Relaxed structures from a DFT study of gaseous SnEt2; name: diethyltin

They can include metastable forms and fragments. An ion may have rearranged or come apart. Learned potentials proposed many of the starting structures.

The neutral form of SnEt2 (4 C, 10 H and 1 Sn atoms, singlet), relaxed in ωB97X-D3(BJ):
15
pbc="F F F"
Sn 0.839 -0.874 -0.027
C 0.947 0.449 2.837
C 0.192 0.532 1.509
H 0.86 -0.554 3.289
H 0.579 1.175 3.582
H 2.025 0.641 2.701
H -0.891 0.362 1.658
H 0.264 1.545 1.073
C -0.573 -0.838 -2.849
C -0.586 -0.123 -1.496
H 0.418 -0.773 -3.33
H -1.307 -0.418 -3.559
H -0.802 -1.911 -2.741
H -1.588 -0.17 -1.031
H -0.379 0.957 -1.616

The cation of SnEt2 (4 C, 10 H and 1 Sn atoms, charge +1, doublet), relaxed in ωB97X-D3(BJ):
15
pbc="F F F"
Sn 0.536 1.261 1.089
C 0.324 -1.749 1.078
C 1.435 -0.695 1.019
H -0.218 -1.734 2.037
H 0.77 -2.751 0.978
H -0.408 -1.638 0.263
H 1.985 -0.708 0.061
H 2.167 -0.787 1.833
C -0.624 1.043 -1.688
C -1.084 1.519 -0.306
H -0.291 -0.007 -1.684
H -1.468 1.111 -2.394
H 0.187 1.664 -2.098
H -1.902 0.903 0.108
H -1.41 2.569 -0.294

The anion of SnEt2 (4 C, 10 H and 1 Sn atoms, charge -1, doublet), relaxed in ωB97X-D3(BJ):
15
pbc="F F F"
Sn -0.477 1.887 -0.723
C -1.776 -0.816 0.375
C -1.366 0.575 0.864
H -0.905 -1.373 -0.014
H -2.498 -0.746 -0.459
H -2.241 -1.45 1.159
H -0.642 0.486 1.695
H -2.243 1.107 1.277
C 1.989 -0.028 -0.051
C 1.121 0.399 -1.238
H 2.472 0.847 0.42
H 2.795 -0.743 -0.319
H 1.38 -0.508 0.735
H 0.643 -0.488 -1.695
H 1.749 0.85 -2.027
